Relaxed point defects in ZnBeTe2 (I-42d)

Each is one defect in a periodic cell, named by the atoms that it adds and removes. Nearby atoms may have rearranged, and its site needn't be the most stable one. Unless it was free, the lattice is the bulk crystal's, which may come from another functional.

One interstitial Be atom (Be13Te24Zn12, charge +2), relaxed in r2SCAN:
49
Lattice="2.9491 -8.8472 -5.8472 2.9491 8.8472 -5.8472 8.8472 -2.9491 5.8472" pbc="T T T"
Zn 5.915 -2.926 -8.74
Te 4.445 -4.558 -7.291
Te 7.397 -1.306 -7.305
Te 4.465 1.325 -7.316
Zn 8.882 -2.917 -5.862
Be 5.934 0.01 -5.857
Zn 2.963 -8.818 -5.816
Be 5.886 -5.891 -5.831
Zn 2.958 -2.962 -5.832
Zn 3.107 2.949 -5.813
Te 4.595 -7.359 -4.373
Te 7.238 -4.39 -4.405
Te 13.146 -4.406 -4.363
Te 4.584 -1.453 -4.405
Te 10.51 -1.473 -4.386
Te 7.23 1.498 -4.387
Te 4.613 4.462 -4.349
Be 5.832 -2.986 -3.007
Zn 8.867 0.007 -3.033
Be 5.903 -8.839 -2.928
Zn 2.989 -5.879 -2.913
Be 11.819 -2.936 -2.922
Be 5.936 2.971 -2.921
Zn 8.865 5.906 -2.892
Zn 8.706 -5.776 -2.78
Zn 3.078 -0.077 -2.809
Te 10.357 -4.267 -1.452
Te 4.456 -4.245 -1.451
Te 4.437 1.676 -1.457
Te 10.33 -10.167 -1.439
Te 7.38 -7.541 -1.446
Te 1.472 -1.612 -1.448
Te 7.409 -1.583 -1.413
Te 10.325 1.597 -1.411
Te 7.395 4.28 -1.446
Be 8.843 0.044 -0.082
Be 8.872 -8.834 0.007
Zn 5.92 -5.897 0
Be 8.869 -3.001 0.016
Be 2.973 -2.94 -0.001
Zn 5.803 0.021 0.041
Be 8.867 3.016 0.025
Te 10.195 -7.374 1.474
Te 7.525 -4.418 1.472
Te 4.279 -1.484 1.489
Te 10.171 -1.439 1.465
Te 7.541 1.481 1.482
Be 8.954 -5.822 2.828
Be 8.856 0.012 3.009

Be in place of one Te atom (Be13Te23Zn12, charge +2), relaxed in r2SCAN:
48
Lattice="2.9491 -8.8472 -5.8472 2.9491 8.8472 -5.8472 8.8472 -2.9491 5.8472" pbc="T T T"
Be 5.922 0.242 -8.993
Zn 5.894 -3.022 -8.862
Be 9.177 -0.306 -8.547
Te 7.295 -1.237 -7.418
Te 4.399 -4.541 -7.335
Te 4.393 1.306 -7.312
Be 6.215 -5.545 -6.225
Be 5.852 0.035 -5.784
Zn 8.996 -3.067 -5.727
Zn 3.084 -8.374 -5.497
Te 7.208 -4.418 -4.392
Te 13.138 -4.37 -4.382
Te 4.551 -1.463 -4.377
Te 10.497 -1.429 -4.407
Te 7.25 1.495 -4.426
Te 4.628 4.436 -4.442
Zn 3.048 -6.235 -3.384
Zn 8.89 -5.916 -2.976
Be 5.934 2.951 -2.985
Be 5.844 -2.951 -2.935
Be 11.73 -2.981 -2.906
Zn 2.905 -0.003 -2.921
Zn 8.826 0.002 -2.946
Te 4.35 -4.409 -1.655
Te 7.389 -7.483 -1.492
Te 10.278 -4.282 -1.473
Te 7.353 -1.628 -1.5
Te 4.463 1.631 -1.525
Te 10.334 1.666 -1.523
Te 7.404 4.32 -1.54
Te 10.387 -10.117 -1.434
Te 1.432 -1.442 -1.306
Zn 5.869 -5.832 -0.054
Be 2.953 -2.958 -0.125
Be 8.836 2.946 -0.118
Be 8.885 -8.78 -0.027
Zn 11.773 -5.853 0.012
Be 8.825 -2.934 -0.039
Zn 5.964 0.048 -0.032
Zn 11.722 0.133 0.046
Te 7.555 -4.431 1.422
Te 4.328 -1.48 1.377
Te 10.186 -1.473 1.413
Te 7.582 1.51 1.42
Te 10.217 -7.371 1.478
Zn 6.016 -2.915 2.898
Be 8.878 -0.005 2.871
Be 8.907 -5.799 2.978
